Relaxed structures from a DFT study of La in place of Hf paired with a vacancy of O at the 180° domain wall on (100) in polar orthorhombic (Pca21) Hf0.5Zr0.5O2

They can include metastable forms and reference structures, such as a clean host or a free molecule. Learned potentials proposed many of the starting structures, and made any amorphous part.

The defect with the wall at one place (Hf31LaO127Zr32, charge +1), relaxed in r2SCAN+rVV10:
191
Lattice="5.0629 5.039 0 -5.0629 5.039 0 -0.0854 -0.0874 41.9046" pbc="T T T"
Hf -4.946 4.934 0.164
Hf 0.117 4.935 0.164
O -2.813 5.78 0.59
O 2.25 5.78 0.59
O -1.224 3.428 1.262
O -1.224 8.467 1.262
O 1.293 3.594 1.37
O 1.293 8.633 1.37
O -0.465 0.799 1.931
O -0.465 5.838 1.931
Zr -2.414 4.91 2.438
Zr 2.649 4.91 2.438
Hf 0.071 2.573 2.769
Hf 0.071 7.612 2.769
O -3.101 6.659 3.234
O 1.962 6.659 3.234
O -1.17 3.946 3.858
O 3.893 3.946 3.858
O -3.722 3.938 3.995
O 1.341 3.938 3.996
O -0.597 1.575 4.52
O -0.597 6.614 4.52
Zr -2.457 2.563 5.042
Zr -2.457 7.602 5.042
Hf 0.071 4.902 5.382
Hf 0.071 9.941 5.381
O -3.153 5.883 5.885
O 1.91 5.883 5.885
O -1.192 3.54 6.459
O -1.192 8.58 6.458
O 1.326 3.537 6.621
O 1.326 8.576 6.62
O -0.619 0.868 7.14
O -0.619 5.907 7.14
Zr -2.472 4.921 7.66
Zr 2.591 4.922 7.66
Hf 0.051 2.577 7.996
Hf 0.051 7.616 7.995
O -3.176 6.636 8.517
O 1.887 6.637 8.516
O -1.208 3.942 9.076
O 3.855 3.941 9.073
O 1.308 3.949 9.243
O -3.755 3.951 9.241
O -0.642 1.579 9.761
O -0.642 6.617 9.761
Zr -2.491 2.568 10.277
Zr 2.573 2.568 10.276
Hf 0.034 4.912 10.612
Hf 0.034 9.95 10.61
O -3.199 5.897 11.145
O 1.866 5.894 11.14
O -1.226 3.554 11.698
O -1.226 8.595 11.692
O 1.292 3.542 11.868
O 1.29 8.58 11.86
O -0.66 0.881 12.384
O -0.662 5.919 12.382
Zr -2.511 4.93 12.892
Zr 2.555 4.931 12.892
Hf 0.016 2.586 13.23
Hf 0.015 7.625 13.228
O -3.22 6.638 13.778
O 1.848 6.646 13.763
O -1.244 3.945 14.325
O 3.821 3.944 14.306
O -3.788 3.975 14.473
O 1.272 3.962 14.489
O -0.683 1.589 15.011
O -0.677 6.613 15.008
Zr -2.53 2.572 15.502
Zr 2.54 2.585 15.508
Hf 0.003 9.971 15.845
Hf -0.007 4.905 15.856
O -3.242 5.939 16.439
O 1.813 5.895 16.389
O -1.257 8.624 16.905
O -1.261 3.548 16.968
O 1.283 8.585 17.039
O 1.256 3.5 17.127
O -0.727 5.918 17.625
O -0.646 0.875 17.672
Zr -2.557 4.922 18.111
Zr 2.512 4.927 18.127
Hf 0.019 7.623 18.401
Hf -0.035 2.608 18.529
O 1.891 6.662 18.986
O -3.338 6.53 19.32
O 3.767 3.907 19.505
O -3.82 3.98 19.593
O -1.314 3.959 19.586
O 1.229 4.024 19.681
O -0.424 6.771 20.193
O -0.824 1.614 20.341
Zr -2.652 2.56 20.764
Zr -2.407 7.666 20.791
Hf -5.013 4.966 20.954
Hf -0.086 4.88 21.068
O -1.743 6.034 21.946
O 1.45 6.043 21.982
O -3.77 3.672 22.074
O 3.702 4.05 22.107
O 1.247 3.48 22.237
O -1.268 3.595 22.281
O 0.612 0.93 22.65
Zr -2.656 4.865 23.467
Zr 2.413 4.865 23.557
La -0.127 7.463 23.551
Hf -0.051 2.53 23.716
O 3.134 6.657 24.074
O -2.215 6.62 24.332
O 1.123 3.908 24.797
O -1.343 3.932 24.934
O -3.896 3.988 24.878
O 3.65 3.933 24.99
O 0.77 6.397 25.378
O 0.454 1.574 25.491
Zr -2.61 2.553 26.033
Zr 2.386 2.519 26.098
Hf -0.102 4.87 26.412
Hf -0.107 9.909 26.388
O -1.901 5.869 26.878
O 3.122 5.872 26.86
O 1.133 3.519 27.442
O 1.155 8.511 27.423
O -1.37 3.509 27.593
O -1.369 8.565 27.603
O 0.616 0.852 28.088
O 0.58 5.893 28.1
Zr -2.632 4.879 28.682
Zr 2.426 4.901 28.677
Hf -0.105 2.534 29.013
Hf -0.107 7.583 29.008
O -1.939 6.602 29.489
O 3.132 6.606 29.49
O -3.915 3.915 30.047
O 1.148 3.914 30.046
O -1.365 3.908 30.219
O 3.696 3.912 30.22
O 0.583 1.538 30.725
O 0.588 6.578 30.725
Zr -2.638 2.542 31.3
Zr 2.426 2.543 31.295
Hf -0.106 4.887 31.625
Hf -0.108 9.924 31.628
O -1.941 5.861 32.107
O 3.121 5.861 32.108
O 1.147 3.519 32.669
O 1.147 8.558 32.67
O -1.369 3.519 32.839
O -1.369 8.557 32.839
O 0.576 0.854 33.353
O 0.576 5.893 33.352
Zr -2.638 4.896 33.912
Zr 2.424 4.895 33.913
Hf -0.11 2.551 34.244
Hf -0.11 7.59 34.245
O -1.95 6.62 34.728
O 3.113 6.62 34.728
O -3.918 3.921 35.292
O 1.145 3.921 35.292
O -1.369 3.928 35.453
O 3.693 3.927 35.453
O 0.567 1.555 35.986
O 0.567 6.594 35.986
Zr -2.643 2.552 36.524
Zr 2.419 2.552 36.525
Hf -0.111 4.891 36.862
Hf -0.111 9.93 36.862
O -1.96 5.86 37.346
O 3.103 5.86 37.346
O 1.146 3.532 37.918
O 1.146 8.571 37.918
O -1.376 3.51 38.049
O -1.376 8.549 38.049
O 0.523 0.829 38.639
O 0.523 5.868 38.639
Zr -2.624 4.896 39.134
Zr 2.439 4.896 39.134
Hf -0.143 2.563 39.468
Hf -0.143 7.602 39.468
O -2.099 6.7 39.928
O 2.964 6.7 39.928
O -3.847 3.849 40.545
O 1.216 3.849 40.545
O -1.303 4.058 40.645
O 3.76 4.058 40.645
O 0.195 1.658 41.285
O 0.195 6.697 41.285
Zr -2.637 2.52 41.742
Zr 2.426 2.52 41.742

The defect with the wall at one place (Hf31LaO127Zr32, charge +1), relaxed in r2SCAN+rVV10:
191
Lattice="5.0629 5.039 0 -5.0629 5.039 0 -0.0854 -0.0874 41.9046" pbc="T T T"
Hf -4.938 4.936 0.16
Hf 0.125 4.936 0.16
O -2.807 5.78 0.588
O 2.256 5.78 0.588
O -1.215 3.425 1.258
O -1.215 8.464 1.258
O 1.302 3.593 1.366
O 1.302 8.632 1.366
O -0.458 0.795 1.927
O -0.458 5.834 1.927
Zr -2.403 4.903 2.435
Zr 2.66 4.903 2.435
Hf 0.082 2.567 2.765
Hf 0.082 7.606 2.765
O -3.09 6.651 3.23
O 1.973 6.651 3.23
O -1.157 3.937 3.854
O 3.906 3.937 3.854
O -3.708 3.929 3.992
O 1.355 3.929 3.992
O -0.582 1.565 4.517
O -0.582 6.603 4.517
Zr -2.442 2.551 5.038
Zr -2.442 7.59 5.039
Hf 0.087 4.891 5.378
Hf 0.087 9.93 5.378
O -3.135 5.869 5.882
O 1.928 5.869 5.882
O -1.173 3.524 6.454
O -1.173 8.564 6.454
O 1.344 3.522 6.617
O 1.344 8.561 6.616
O -0.601 0.852 7.137
O -0.601 5.891 7.137
Zr -2.451 4.902 7.656
Zr 2.612 4.902 7.656
Hf 0.073 2.559 7.992
Hf 0.073 7.598 7.991
O -3.155 6.615 8.513
O 1.908 6.616 8.512
O -1.185 3.92 9.072
O 3.878 3.919 9.069
O -3.731 3.928 9.238
O 1.332 3.927 9.239
O -0.618 1.555 9.757
O -0.618 6.593 9.756
Zr -2.466 2.543 10.273
Zr -2.466 7.582 10.272
Hf 0.06 4.888 10.608
Hf 0.06 9.927 10.606
O -3.173 5.872 11.142
O 1.892 5.868 11.138
O -1.197 3.526 11.693
O -1.198 8.566 11.687
O 1.32 3.514 11.864
O 1.319 8.553 11.857
O -0.633 0.851 12.379
O -0.636 5.891 12.376
Zr -2.481 4.899 12.888
Zr 2.585 4.898 12.889
Hf 0.048 2.553 13.226
Hf 0.046 7.593 13.223
O -3.194 6.601 13.778
O 1.875 6.611 13.761
O -1.212 3.91 14.318
O 3.854 3.911 14.303
O -3.754 3.938 14.476
O 1.308 3.925 14.486
O -0.656 1.55 15.002
O -0.65 6.575 14.993
Zr -2.496 2.536 15.499
Zr -2.487 7.585 15.508
Hf 0.022 4.868 15.846
Hf 0.034 9.933 15.844
O 1.834 5.869 16.394
O -3.22 5.909 16.451
O -1.216 8.576 16.906
O -1.225 3.502 16.961
O 1.299 3.476 17.123
O 1.319 8.553 17.051
O -0.635 0.838 17.647
O -0.706 5.877 17.588
Zr -2.525 4.879 18.12
Zr 2.544 4.903 18.124
Hf 0.06 7.561 18.4
Hf 0.004 2.564 18.507
O 1.9 6.614 19.011
O -3.336 6.435 19.329
O 3.811 3.866 19.502
O -3.802 3.895 19.645
O -1.263 3.935 19.579
O 1.286 3.933 19.696
O -0.541 6.611 20.113
O -0.786 1.578 20.249
Zr -2.56 2.582 20.791
Zr -2.345 7.573 20.78
Hf -0.027 9.952 20.948
Hf -0.012 4.822 21.076
O 1.542 6.046 21.826
O -1.24 8.781 22.035
O -3.661 3.906 22.143
O -1.575 6.042 22.172
O -1.173 3.51 22.262
O 1.348 3.457 22.272
O -0.385 0.856 22.788
Zr 2.686 4.89 23.47
Zr -2.511 4.822 23.591
La 0.075 7.412 23.595
Hf 0.08 2.548 23.783
O -3.087 6.666 24.231
O 2.334 6.719 24.203
O -1.161 3.975 24.843
O 1.308 4.029 24.879
O 3.835 3.992 24.878
O -3.741 3.912 25.012
O -0.396 1.656 25.628
O -0.558 6.577 25.656
Zr -2.426 2.549 26.113
Zr -2.485 7.582 26.082
Hf -4.969 4.87 26.411
Hf 0.141 4.871 26.442
O -2.893 5.737 26.777
O 2.239 5.732 26.754
O 1.239 3.321 27.532
O -1.276 3.675 27.525
O 1.233 8.363 27.548
O -1.289 8.67 27.523
O 0.167 0.71 28.268
O 0.266 5.757 28.275
Zr -2.695 4.899 28.7
Zr 2.41 4.898 28.706
Hf -0.122 2.559 29.029
Hf -0.114 7.595 29.019
O -2.082 6.689 29.396
O 2.967 6.709 29.399
O -3.918 3.975 30.102
O 1.156 3.971 30.092
O -1.37 3.924 30.204
O 3.695 3.92 30.208
O 0.517 1.606 30.762
O 0.511 6.651 30.773
Zr -2.662 2.575 31.299
Zr 2.406 2.572 31.296
Hf -0.119 4.909 31.625
Hf -0.12 9.946 31.632
O -1.984 5.867 32.073
O 3.079 5.869 32.071
O 1.139 3.533 32.684
O 1.138 8.573 32.691
O -1.377 3.541 32.831
O -1.377 8.579 32.832
O 0.551 0.864 33.361
O 0.549 5.9 33.362
Zr -2.649 4.913 33.909
Zr 2.412 4.913 33.908
Hf -0.117 2.573 34.243
Hf -0.117 7.61 34.245
O -1.966 6.642 34.714
O 3.097 6.642 34.713
O -3.921 3.941 35.297
O 1.142 3.941 35.296
O -1.374 3.944 35.448
O 3.688 3.944 35.448
O 0.556 1.575 35.985
O 0.557 6.614 35.986
Zr -2.646 2.565 36.521
Zr 2.416 2.565 36.521
Hf -0.112 4.904 36.86
Hf -0.112 9.943 36.86
O -1.965 5.87 37.339
O 3.098 5.87 37.339
O 1.147 3.541 37.917
O 1.147 8.579 37.917
O -1.374 3.519 38.044
O -1.374 8.558 38.044
O 0.524 0.837 38.636
O 0.524 5.876 38.636
Zr -2.622 4.902 39.13
Zr 2.441 4.902 39.13
Hf -0.14 2.57 39.465
Hf -0.14 7.609 39.465
O -2.095 6.705 39.923
O 2.968 6.705 39.923
O -3.841 3.852 40.542
O 1.222 3.852 40.542
O -1.298 4.062 40.641
O 3.765 4.062 40.641
O 0.201 1.659 41.28
O 0.201 6.698 41.28
Zr -2.631 2.52 41.739
Zr 2.432 2.52 41.739

The defect with the wall at one place (Hf31LaO127Zr32, charge +1), relaxed in r2SCAN+rVV10:
191
Lattice="5.0629 5.039 0 -5.0629 5.039 0 -0.0854 -0.0874 41.9046" pbc="T T T"
Hf -4.94 4.93 0.16
Hf 0.123 4.93 0.16
O -2.808 5.777 0.588
O 2.255 5.777 0.588
O -1.216 3.423 1.258
O -1.216 8.462 1.258
O 1.301 3.589 1.367
O 1.301 8.628 1.367
O -0.458 0.793 1.928
O -0.458 5.832 1.928
Zr -2.404 4.902 2.435
Zr 2.659 4.902 2.435
Hf 0.082 2.566 2.766
Hf 0.082 7.605 2.766
O -3.089 6.651 3.232
O 1.974 6.651 3.232
O -1.156 3.939 3.855
O 3.907 3.939 3.855
O -3.708 3.93 3.993
O 1.355 3.93 3.993
O -0.582 1.567 4.519
O -0.582 6.606 4.519
Zr -2.441 2.555 5.04
Zr -2.441 7.594 5.04
Hf 0.089 4.894 5.379
Hf 0.088 9.934 5.379
O -3.135 5.874 5.884
O 1.928 5.874 5.883
O -1.172 3.53 6.456
O -1.172 8.569 6.455
O 1.346 3.528 6.619
O 1.346 8.567 6.618
O -0.599 0.859 7.139
O -0.599 5.897 7.138
Zr -2.45 4.91 7.658
Zr 2.613 4.91 7.658
Hf 0.075 2.566 7.994
Hf 0.075 7.605 7.993
O -3.153 6.624 8.516
O 1.911 6.625 8.515
O -1.182 3.93 9.073
O 3.881 3.929 9.071
O -3.728 3.938 9.24
O 1.335 3.937 9.242
O -0.616 1.565 9.759
O -0.616 6.603 9.758
Zr -2.463 2.555 10.276
Zr -2.462 7.594 10.274
Hf 0.063 4.899 10.61
Hf 0.063 9.938 10.608
O -3.171 5.885 11.145
O 1.895 5.881 11.141
O -1.194 3.539 11.696
O -1.194 8.58 11.689
O 1.324 3.527 11.867
O 1.323 8.567 11.86
O -0.629 0.866 12.381
O -0.632 5.906 12.378
Zr -2.477 4.915 12.891
Zr 2.589 4.914 12.892
Hf 0.052 2.568 13.229
Hf 0.05 7.608 13.226
O -3.19 6.616 13.783
O 1.879 6.627 13.765
O -1.207 3.927 14.321
O 3.859 3.928 14.305
O 1.313 3.942 14.49
O -3.749 3.955 14.479
O -0.653 1.568 15.004
O -0.647 6.593 14.994
Zr -2.491 2.556 15.502
Zr -2.481 7.606 15.512
Hf 0.026 4.887 15.849
Hf 0.039 9.953 15.847
O 1.837 5.892 16.398
O -3.219 5.933 16.459
O -1.21 8.598 16.908
O -1.22 3.524 16.964
O 1.306 3.499 17.128
O 1.325 8.576 17.056
O -0.632 0.862 17.647
O -0.705 5.9 17.587
Zr -2.521 4.903 18.125
Zr 2.55 4.929 18.128
Hf 0.066 7.581 18.403
Hf 0.009 2.588 18.509
O 1.899 6.634 19.018
O -3.341 6.449 19.346
O 3.819 3.89 19.502
O -1.255 3.963 19.582
O -3.799 3.91 19.654
O 1.295 3.954 19.704
O -0.555 6.624 20.106
O -0.789 1.606 20.241
Zr -2.547 2.618 20.799
Zr -2.336 7.6 20.782
Hf -0.022 9.987 20.948
Hf -0.004 4.853 21.081
O 1.543 6.088 21.827
O -1.225 8.802 22.028
O -3.637 3.985 22.155
O -1.54 6.083 22.204
O -1.163 3.541 22.26
O 1.359 3.486 22.282
O -0.444 0.895 22.772
Zr 2.684 4.907 23.466
Zr -2.474 4.871 23.618
La 0.108 7.466 23.586
Hf 0.075 2.561 23.785
O -3.147 6.664 24.243
O 2.296 6.697 24.242
O -1.148 3.964 24.849
O 1.322 4.02 24.913
O 3.853 4.035 24.881
O -3.704 3.919 25.051
O -0.704 6.509 25.517
O -0.46 1.637 25.593
Zr -2.403 2.556 26.13
Zr 2.59 2.587 26.076
Hf -4.969 4.901 26.434
Hf 0.086 4.905 26.455
O -3.096 5.865 26.886
O 1.947 5.86 26.857
O -1.176 3.562 27.489
O -1.185 8.573 27.466
O 1.333 3.514 27.578
O 1.336 8.563 27.609
O -0.509 0.819 28.231
O -0.48 5.864 28.237
Zr -2.465 4.93 28.712
Zr 2.602 4.913 28.709
Hf 0.12 2.581 29.036
Hf 0.118 7.633 29.032
O -2.855 6.784 29.393
O 2.215 6.769 29.385
O -1.28 3.809 30.142
O 3.781 3.813 30.142
O -3.827 4.146 30.165
O 1.234 4.141 30.155
O 0.207 1.705 30.88
O 0.215 6.748 30.88
Zr -2.672 2.567 31.313
Zr 2.391 2.57 31.319
Hf -0.12 4.906 31.634
Hf -0.12 9.942 31.64
O -2.091 5.806 32.017
O 2.97 5.804 32.02
O 1.147 3.491 32.713
O 1.149 8.528 32.717
O -1.37 3.541 32.823
O -1.369 8.579 32.824
O 0.512 0.817 33.387
O 0.509 5.854 33.388
Zr -2.659 4.89 33.909
Zr 2.402 4.893 33.91
Hf -0.122 2.558 34.243
Hf -0.121 7.596 34.244
O -1.988 6.637 34.691
O 3.075 6.637 34.692
O -3.924 3.93 35.307
O 1.138 3.929 35.306
O -1.378 3.928 35.445
O 3.685 3.928 35.445
O 0.543 1.566 35.99
O 0.544 6.605 35.99
Zr -2.653 2.553 36.52
Zr 2.41 2.552 36.519
Hf -0.115 4.889 36.86
Hf -0.115 9.929 36.859
O -1.973 5.855 37.331
O 3.089 5.855 37.331
O 1.145 3.527 37.92
O 1.144 8.566 37.92
O -1.378 3.507 38.043
O -1.378 8.546 38.043
O 0.517 0.824 38.637
O 0.517 5.863 38.637
Zr -2.625 4.892 39.129
Zr 2.438 4.892 39.129
Hf -0.142 2.56 39.464
Hf -0.142 7.599 39.464
O -2.1 6.697 39.92
O 2.963 6.697 39.92
O -3.844 3.845 40.543
O 1.219 3.845 40.543
O -1.3 4.054 40.641
O 3.763 4.054 40.641
O 0.195 1.653 41.281
O 0.195 6.692 41.281
Zr -2.631 2.515 41.738
Zr 2.432 2.515 41.738
